Relaxed structures from a DFT study of Zn at the Σ5 (001) twist grain boundary in fcc Rh

They can include metastable forms and reference structures, such as a clean host or a free molecule. Learned potentials proposed many of the starting structures, and made any amorphous part.

A periodic cell (Rh149Zn), relaxed in r2SCAN with the first 20 atoms held:
150
Lattice="6.0093 6.0093 0 -6.0093 6.0093 0 -1.7949 2.9904 29.013" pbc="T T T"
Rh 1.199 3.612 0.053
Rh 1.199 9.621 0.053
Rh -1.803 6.61 1.849
Rh 4.206 6.611 1.849
Rh 0.623 1.818 2.097
Rh -0.586 4.186 2.097
Rh -4.228 5.393 2.096
Rh 1.781 5.392 2.096
Rh 0.623 7.827 2.097
Rh -3.02 9.035 2.098
Rh 2.989 9.035 2.098
Rh -0.586 10.195 2.097
Rh -1.814 4.178 28.816
Rh -4.18 5.386 28.814
Rh -3.021 7.82 28.818
Rh 2.988 7.82 28.818
Rh -5.389 9.029 28.817
Rh 0.62 9.029 28.817
Rh -1.814 10.187 28.816
Rh -4.18 11.394 28.814
Rh -1.208 2.389 3.916
Rh -2.403 4.821 3.913
Rh 3.607 4.822 3.913
Rh -0.016 6.013 3.917
Rh -3.597 7.208 3.918
Rh 2.411 7.205 3.917
Rh -1.208 8.4 3.914
Rh -0.012 12.02 3.918
Rh 1.2 3.607 3.955
Rh 1.202 9.614 3.955
Rh 0.595 1.794 5.83
Rh -0.614 4.208 5.83
Rh -4.207 5.415 5.835
Rh 1.798 5.414 5.833
Rh -1.807 6.61 5.83
Rh 4.202 6.608 5.829
Rh 0.596 7.804 5.829
Rh -3.001 9.011 5.829
Rh 3.008 9.009 5.828
Rh -0.611 10.218 5.827
Rh -1.203 2.401 7.727
Rh 1.189 3.605 7.734
Rh -2.415 4.801 7.728
Rh -0.013 6.011 7.734
Rh -3.605 7.216 7.732
Rh 2.402 7.209 7.735
Rh -1.201 8.419 7.731
Rh 1.199 9.612 7.735
Rh -2.417 10.811 7.725
Rh -0.006 12.015 7.731
Rh -0.605 4.208 9.635
Rh -4.218 5.41 9.632
Rh 1.8 5.415 9.628
Rh -1.809 6.598 9.626
Rh 4.202 6.601 9.63
Rh -5.41 7.807 9.638
Rh 0.604 7.809 9.628
Rh -3.027 9.012 9.633
Rh 2.986 9.019 9.631
Rh -0.614 10.212 9.622
Rh -1.211 2.402 11.501
Rh 1.19 3.621 11.542
Rh -2.428 4.81 11.544
Rh -0.001 6.002 11.541
Rh -3.628 7.199 11.54
Rh 2.395 7.188 11.542
Rh -1.215 8.418 11.499
Rh 1.199 9.63 11.543
Rh 0.003 12.013 11.546
Rh -2.426 10.812 11.55
Rh -1.802 6.635 13.349
Rh -0.653 4.215 13.373
Rh 4.204 6.626 13.36
Rh 0.573 7.832 13.356
Zn -5.454 7.862 13.371
Rh -2.989 8.975 13.377
Rh 3.013 8.98 13.361
Rh -0.627 10.201 13.359
Rh -4.222 5.398 13.592
Rh 1.786 5.39 13.598
Rh -1.174 2.391 15.397
Rh -1.187 8.403 15.418
Rh -2.397 5.969 15.646
Rh -4.75 7.19 15.633
Rh 1.243 7.188 15.642
Rh 0.026 10.842 15.648
Rh 0.038 4.816 15.657
Rh -3.612 9.631 15.66
Rh 2.393 9.628 15.655
Rh -2.403 11.999 15.662
Rh -1.784 4.185 17.468
Rh -4.187 5.4 17.506
Rh 1.82 5.403 17.51
Rh -0.586 6.616 17.467
Rh -2.972 7.809 17.467
Rh 3.031 7.812 17.472
Rh -5.406 9.001 17.465
Rh 0.601 9.007 17.466
Rh -1.782 10.2 17.472
Rh -0.581 12.635 17.459
Rh -1.185 2.398 19.384
Rh 0.007 4.802 19.384
Rh -2.38 6.006 19.382
Rh -4.796 7.211 19.383
Rh 1.214 7.216 19.383
Rh -1.188 8.406 19.382
Rh -3.589 9.6 19.384
Rh 2.419 9.604 19.381
Rh 0.006 10.81 19.383
Rh -2.38 12.017 19.383
Rh -1.796 4.202 21.282
Rh -4.194 5.405 21.285
Rh 1.817 5.404 21.283
Rh -0.582 6.605 21.285
Rh -2.992 7.8 21.282
Rh 3.017 7.802 21.281
Rh -5.397 9.013 21.281
Rh 0.613 9.014 21.281
Rh -1.795 10.21 21.281
Rh -0.583 12.614 21.286
Rh 0.016 4.801 23.184
Rh -2.392 5.998 23.186
Rh -4.798 7.212 23.185
Rh 1.212 7.212 23.184
Rh -7.207 8.407 23.18
Rh -1.197 8.406 23.181
Rh -3.595 9.608 23.182
Rh 2.414 9.609 23.183
Rh 0.015 10.811 23.185
Rh -2.392 12.008 23.185
Rh -1.786 4.201 25.084
Rh -4.2 5.41 25.084
Rh -0.593 6.604 25.081
Rh -2.994 7.799 25.082
Rh 3.015 7.799 25.082
Rh -5.408 9.005 25.084
Rh 0.601 9.005 25.083
Rh -1.785 10.211 25.084
Rh -4.2 11.419 25.084
Rh -0.593 12.614 25.081
Rh 0.003 4.815 26.998
Rh -2.385 6.007 26.997
Rh -4.814 7.201 26.997
Rh 1.195 7.2 26.997
Rh -7.201 8.393 26.999
Rh -1.192 8.393 26.998
Rh -3.599 9.608 26.959
Rh 2.41 9.608 26.96
Rh 0.003 10.824 26.998
Rh -2.385 12.016 26.997

A slab (Rh149Zn), relaxed in r2SCAN with the first 20 atoms held:
150
Lattice="6.0093 6.0093 0 -6.0093 6.0093 0 0 0 39.71" pbc="T T F"
Rh 0.605 3.029 19.661
Rh -1.831 4.188 19.656
Rh 4.178 4.187 19.656
Rh -4.195 5.39 19.652
Rh 1.814 5.39 19.652
Rh -3.036 7.826 19.664
Rh 2.973 7.825 19.664
Rh 0.605 9.038 19.661
Rh -0.605 6.606 19.913
Rh 5.404 6.606 19.913
Rh -3.582 3.59 21.702
Rh 2.427 3.589 21.702
Rh -1.147 4.804 21.945
Rh -2.357 7.175 21.948
Rh 3.652 7.175 21.948
Rh -1.147 10.813 21.945
Rh 0.012 2.368 21.956
Rh -4.791 6.016 21.954
Rh 1.218 6.016 21.954
Rh 0.012 8.377 21.956
Zn 1.195 7.212 6.4
Rh 1.194 1.203 6.507
Rh -1.21 2.396 6.503
Rh -3.612 3.62 6.481
Rh 2.389 3.607 6.506
Rh -0.009 4.796 6.48
Rh -2.41 6.02 6.503
Rh 3.609 6.009 6.485
Rh -1.22 8.416 6.485
Rh -0.001 10.818 6.506
Rh 0.586 3.013 8.317
Rh -1.811 4.208 8.31
Rh 4.199 4.208 8.313
Rh -4.207 5.402 8.317
Rh 1.789 5.418 8.309
Rh -0.599 6.614 8.309
Rh 5.393 6.607 8.319
Rh -3.004 7.818 8.319
Rh 2.987 7.811 8.309
Rh 0.6 9.006 8.309
Rh 1.193 1.202 10.212
Rh -1.205 2.411 10.222
Rh 2.401 3.602 10.22
Rh -0.007 4.813 10.22
Rh -2.415 6.005 10.222
Rh 3.593 6.014 10.219
Rh 1.193 7.211 10.212
Rh -1.204 8.412 10.219
Rh 2.394 9.611 10.218
Rh -0.015 10.822 10.222
Rh 0.584 3.002 12.121
Rh -1.81 4.207 12.13
Rh 4.199 4.207 12.129
Rh -4.208 5.414 12.121
Rh 1.792 5.408 12.124
Rh -0.611 6.614 12.129
Rh 5.404 6.603 12.125
Rh -3.016 7.82 12.12
Rh 2.999 7.809 12.124
Rh 0.594 9.018 12.125
Rh 1.193 1.208 14.024
Rh -1.216 2.402 14.025
Rh 2.392 3.606 14.022
Rh -0.004 4.808 14.024
Rh -2.413 6.005 14.025
Rh 3.597 6.002 14.024
Rh 1.193 7.218 14.025
Rh -1.217 8.415 14.024
Rh 2.396 9.616 14.021
Rh -0.001 10.818 14.025
Rh 0.583 3.001 15.924
Rh -1.804 4.208 15.925
Rh 4.205 4.208 15.925
Rh -4.217 5.417 15.925
Rh 1.791 5.416 15.923
Rh -0.611 6.613 15.921
Rh 5.4 6.61 15.923
Rh -3.013 7.806 15.924
Rh 2.999 7.803 15.923
Rh 0.585 9.012 15.922
Rh 1.179 1.198 17.842
Rh -1.208 2.391 17.839
Rh 2.393 3.604 17.799
Rh -0.013 4.821 17.837
Rh -2.399 6.014 17.838
Rh 3.61 6.014 17.839
Rh 1.18 7.208 17.841
Rh -1.207 8.399 17.84
Rh 2.392 9.612 17.8
Rh -0.014 10.828 17.836
Rh -0.571 0.583 23.81
Rh -1.786 2.992 23.771
Rh 0.643 4.187 23.772
Rh -2.977 5.38 23.771
Rh 3.032 5.38 23.771
Rh -0.571 6.592 23.81
Rh -4.172 7.809 23.774
Rh 1.837 7.809 23.774
Rh -1.786 9.001 23.771
Rh 0.644 10.196 23.772
Rh 0.03 2.395 25.685
Rh -3.575 3.589 25.686
Rh 2.434 3.589 25.686
Rh -1.174 4.783 25.685
Rh -4.77 5.991 25.685
Rh 1.239 5.99 25.685
Rh -2.381 7.196 25.686
Rh 3.628 7.196 25.686
Rh 0.03 8.404 25.685
Rh -1.174 10.793 25.685
Rh -0.572 0.585 27.584
Rh -1.774 2.982 27.581
Rh 0.63 4.196 27.581
Rh -2.971 5.392 27.581
Rh 3.039 5.392 27.582
Rh -0.572 6.594 27.585
Rh -4.184 7.796 27.581
Rh 1.826 7.796 27.581
Rh -1.774 8.992 27.581
Rh 0.63 10.206 27.581
Rh 0.028 2.388 29.493
Rh -3.578 3.59 29.489
Rh 2.432 3.59 29.489
Rh -1.174 4.791 29.493
Rh -4.779 5.993 29.493
Rh 1.231 5.993 29.493
Rh -2.377 7.195 29.493
Rh 3.633 7.195 29.494
Rh 0.028 8.398 29.493
Rh -1.174 10.8 29.493
Rh -0.573 0.585 31.399
Rh -1.775 2.99 31.397
Rh 0.628 4.189 31.397
Rh -2.978 5.392 31.398
Rh 3.031 5.393 31.398
Rh -0.573 6.594 31.399
Rh -4.178 7.796 31.398
Rh 1.832 7.796 31.398
Rh -1.775 8.999 31.397
Rh 0.628 10.199 31.397
Rh 0.028 2.388 33.219
Rh -3.578 3.59 33.22
Rh 2.431 3.59 33.22
Rh -1.174 4.792 33.219
Rh -4.78 5.993 33.22
Rh 1.229 5.993 33.219
Rh -2.376 7.196 33.219
Rh 3.634 7.196 33.22
Rh 0.028 8.397 33.219
Rh -1.174 10.801 33.219

A slab (Rh150Zn), relaxed in r2SCAN with the first 20 atoms held:
151
Lattice="6.0093 6.0093 0 -6.0093 6.0093 0 0 0 39.71" pbc="T T F"
Rh 0.605 3.029 19.661
Rh -1.831 4.188 19.656
Rh 4.178 4.187 19.656
Rh -4.195 5.39 19.652
Rh 1.814 5.39 19.652
Rh -3.036 7.826 19.664
Rh 2.973 7.825 19.664
Rh 0.605 9.038 19.661
Rh -0.605 6.606 19.913
Rh 5.404 6.606 19.913
Rh -3.582 3.59 21.702
Rh 2.427 3.589 21.702
Rh -1.147 4.804 21.945
Rh -2.357 7.175 21.948
Rh 3.652 7.175 21.948
Rh -1.147 10.813 21.945
Rh 0.012 2.368 21.956
Rh -4.791 6.016 21.954
Rh 1.218 6.016 21.954
Rh 0.012 8.377 21.956
Rh 1.194 1.203 6.489
Rh -1.209 2.405 6.489
Rh 2.396 3.607 6.489
Rh -0.008 4.809 6.489
Rh -2.411 6.011 6.489
Rh 3.599 6.011 6.489
Rh 1.194 7.213 6.489
Rh -1.209 8.415 6.489
Rh 2.396 9.616 6.489
Rh -0.008 10.818 6.489
Rh 0.594 3.006 8.31
Rh -1.811 4.208 8.31
Rh 4.199 4.208 8.31
Rh -4.214 5.41 8.311
Rh 1.795 5.41 8.311
Rh -0.608 6.612 8.31
Rh 5.401 6.612 8.31
Rh -3.012 7.814 8.311
Rh 2.997 7.814 8.311
Rh 0.594 9.015 8.31
Rh 1.193 1.202 10.217
Rh -1.209 2.405 10.217
Rh 2.396 3.607 10.216
Rh -0.009 4.809 10.218
Rh -2.411 6.012 10.217
Rh 3.598 6.012 10.217
Rh 1.194 7.211 10.217
Rh -1.209 8.415 10.217
Rh 2.396 9.616 10.216
Rh -0.009 10.818 10.218
Rh 0.592 3.006 12.126
Rh -1.81 4.207 12.125
Rh 4.199 4.208 12.126
Rh -4.215 5.41 12.125
Rh 1.794 5.41 12.125
Rh -0.609 6.611 12.13
Rh 5.4 6.611 12.13
Rh -3.013 7.812 12.125
Rh 2.997 7.812 12.125
Rh 0.592 9.015 12.126
Rh 1.193 1.209 14.024
Rh -1.216 2.404 14.025
Rh 2.395 3.606 14.021
Rh -0.003 4.809 14.025
Rh -2.413 6.004 14.024
Rh 3.597 6.004 14.024
Rh 1.194 7.218 14.024
Rh -1.216 8.414 14.025
Rh 2.395 9.616 14.021
Rh -0.003 10.818 14.025
Rh 0.583 3.002 15.923
Rh -1.804 4.208 15.922
Rh 4.205 4.208 15.922
Rh -4.217 5.417 15.924
Rh 1.792 5.417 15.924
Rh -0.61 6.611 15.922
Rh 5.399 6.611 15.922
Rh -3.012 7.805 15.924
Rh 2.998 7.805 15.923
Rh 0.584 9.012 15.923
Rh 1.18 1.198 17.841
Rh -1.208 2.391 17.84
Rh 2.393 3.604 17.8
Rh -0.014 4.82 17.837
Rh -2.399 6.014 17.839
Rh 3.61 6.014 17.839
Rh 1.18 7.208 17.841
Rh -1.208 8.401 17.84
Rh 2.393 9.613 17.8
Rh -0.014 10.829 17.837
Rh -0.569 0.582 23.81
Rh -1.785 2.991 23.771
Rh 0.643 4.187 23.772
Rh -2.977 5.379 23.77
Rh 3.032 5.38 23.77
Rh -0.572 6.592 23.809
Rh -4.171 7.808 23.773
Rh 1.837 7.81 23.774
Rh -1.785 9.002 23.771
Rh 0.643 10.196 23.772
Rh 0.031 2.396 25.685
Rh -3.574 3.589 25.685
Rh 2.434 3.59 25.685
Rh -1.173 4.784 25.684
Rh -4.769 5.991 25.684
Rh 1.239 5.99 25.684
Rh -2.381 7.196 25.686
Rh 3.629 7.197 25.686
Rh 0.03 8.404 25.684
Rh -1.175 10.793 25.685
Rh -0.57 0.586 27.584
Rh -1.771 2.982 27.581
Rh 0.631 4.196 27.582
Rh -2.968 5.392 27.581
Rh 3.038 5.393 27.582
Rh -0.572 6.593 27.585
Rh -4.182 7.798 27.582
Rh 1.826 7.794 27.58
Rh -1.775 8.992 27.581
Rh 0.631 10.206 27.581
Rh 0.03 2.392 29.501
Rh -3.574 3.595 29.48
Rh 2.43 3.59 29.496
Rh -1.169 4.79 29.501
Rh -4.783 5.996 29.485
Rh 1.231 5.99 29.501
Rh -2.376 7.195 29.489
Rh 3.634 7.195 29.489
Rh 0.035 8.395 29.484
Rh -1.176 10.795 29.483
Rh -0.573 0.581 31.39
Rh -1.776 2.988 31.402
Rh 0.63 4.189 31.425
Rh -2.981 5.393 31.39
Rh 3.035 5.394 31.402
Rh -0.575 6.597 31.404
Rh -4.174 7.795 31.402
Rh 1.834 7.801 31.389
Rh -1.769 8.999 31.389
Rh 0.63 10.199 31.388
Rh 0.017 2.351 33.236
Rh 2.471 3.579 33.238
Rh -1.211 4.802 33.237
Rh -4.775 5.981 33.217
Rh 1.242 6.031 33.236
Rh -2.375 7.196 33.22
Rh 3.635 7.196 33.22
Rh 0.025 8.41 33.217
Rh 2.42 9.595 33.217
Rh -1.161 10.805 33.216
Zn 0.63 4.191 34.854

A slab (Rh149Zn), relaxed in r2SCAN with the first 20 atoms held:
150
Lattice="6.0093 6.0093 0 -6.0093 6.0093 0 0 0 39.71" pbc="T T F"
Rh 0.605 3.029 19.661
Rh -1.831 4.188 19.656
Rh 4.178 4.187 19.656
Rh -4.195 5.39 19.652
Rh 1.814 5.39 19.652
Rh -3.036 7.826 19.664
Rh 2.973 7.825 19.664
Rh 0.605 9.038 19.661
Rh -0.605 6.606 19.913
Rh 5.404 6.606 19.913
Rh -3.582 3.59 21.702
Rh 2.427 3.589 21.702
Rh -1.147 4.804 21.945
Rh -2.357 7.175 21.948
Rh 3.652 7.175 21.948
Rh -1.147 10.813 21.945
Rh 0.012 2.368 21.956
Rh -4.791 6.016 21.954
Rh 1.218 6.016 21.954
Rh 0.012 8.377 21.956
Rh 1.191 1.201 6.489
Rh -1.212 2.403 6.489
Rh 2.393 3.605 6.49
Rh -0.01 4.807 6.489
Rh -2.413 6.009 6.489
Rh 3.596 6.009 6.489
Rh 1.191 7.21 6.489
Rh -1.212 8.412 6.489
Rh 2.394 9.614 6.49
Rh -0.01 10.816 6.489
Rh 0.591 3.004 8.31
Rh -1.813 4.206 8.31
Rh 4.196 4.206 8.31
Rh -4.217 5.408 8.31
Rh 1.793 5.408 8.311
Rh -0.611 6.61 8.311
Rh 5.398 6.61 8.311
Rh -3.015 7.812 8.31
Rh 2.995 7.812 8.311
Rh 0.591 9.013 8.31
Rh 1.191 1.2 10.217
Rh -1.211 2.403 10.218
Rh 2.394 3.605 10.216
Rh -0.011 4.807 10.218
Rh -2.413 6.01 10.218
Rh 3.596 6.01 10.218
Rh 1.191 7.209 10.217
Rh -1.211 8.412 10.218
Rh 2.394 9.614 10.216
Rh -0.011 10.816 10.218
Rh 0.59 3.004 12.126
Rh -1.812 4.206 12.126
Rh 4.197 4.206 12.126
Rh -4.217 5.409 12.126
Rh 1.792 5.409 12.125
Rh -0.611 6.61 12.13
Rh 5.398 6.61 12.13
Rh -3.015 7.811 12.125
Rh 2.995 7.811 12.125
Rh 0.59 9.013 12.126
Rh 1.192 1.207 14.024
Rh -1.218 2.403 14.025
Rh 2.393 3.605 14.021
Rh -0.004 4.807 14.025
Rh -2.414 6.002 14.024
Rh 3.595 6.002 14.024
Rh 1.192 7.217 14.024
Rh -1.218 8.412 14.025
Rh 2.393 9.614 14.021
Rh -0.004 10.817 14.025
Rh 0.582 3.001 15.923
Rh -1.805 4.207 15.922
Rh 4.204 4.207 15.922
Rh -4.219 5.416 15.924
Rh 1.791 5.416 15.924
Rh -0.612 6.61 15.922
Rh 5.398 6.61 15.922
Rh -3.013 7.804 15.924
Rh 2.997 7.804 15.924
Rh 0.582 9.011 15.923
Rh 1.179 1.198 17.842
Rh -1.208 2.391 17.84
Rh 2.392 3.603 17.8
Rh -0.014 4.819 17.837
Rh -2.4 6.013 17.839
Rh 3.61 6.013 17.839
Rh 1.179 7.207 17.841
Rh -1.208 8.4 17.84
Rh 2.393 9.613 17.8
Rh -0.014 10.828 17.837
Rh -0.57 0.582 23.809
Rh -1.784 2.992 23.771
Rh 0.644 4.186 23.772
Rh -2.977 5.38 23.771
Rh 3.033 5.381 23.769
Rh -0.57 6.591 23.809
Rh -4.171 7.807 23.773
Rh 1.838 7.808 23.774
Rh -1.784 9.001 23.772
Rh 0.643 10.195 23.771
Rh 0.037 2.391 25.688
Rh -3.574 3.589 25.681
Rh 2.436 3.589 25.682
Rh -1.172 4.782 25.687
Rh -4.772 5.984 25.688
Rh 1.242 5.991 25.686
Rh -2.381 7.195 25.687
Rh 3.633 7.202 25.689
Rh 0.031 8.405 25.687
Rh -1.179 10.796 25.688
Rh -0.57 0.584 27.584
Rh -1.776 2.979 27.579
Rh 0.632 4.195 27.582
Rh -2.969 5.392 27.582
Rh 3.044 5.387 27.579
Rh -0.57 6.593 27.59
Rh -4.184 7.799 27.579
Rh 1.828 7.795 27.582
Rh -1.772 8.991 27.581
Rh 0.636 10.207 27.579
Rh 0.034 2.387 29.494
Rh -3.575 3.589 29.492
Rh 2.435 3.589 29.492
Rh -1.174 4.784 29.483
Rh -4.776 5.989 29.494
Rh 1.24 5.99 29.485
Rh -2.38 7.197 29.485
Rh 3.636 7.198 29.494
Rh 0.034 8.402 29.483
Rh -1.174 10.8 29.494
Rh -0.57 0.584 31.397
Rh -1.763 3 31.402
Rh 0.624 4.196 31.393
Rh -2.968 5.4 31.395
Rh 3.024 5.4 31.403
Zn -0.57 6.593 31.355
Rh -4.164 7.787 31.403
Rh 1.828 7.787 31.394
Rh -1.764 8.991 31.393
Rh 0.623 10.187 31.402
Rh 0.043 2.391 33.218
Rh -3.575 3.589 33.217
Rh 2.434 3.589 33.216
Rh -1.16 4.823 33.212
Rh -4.774 5.98 33.218
Rh 1.201 6.002 33.214
Rh -2.341 7.185 33.215
Rh 3.633 7.207 33.218
Rh 0.02 8.364 33.212
Rh -1.183 10.795 33.219
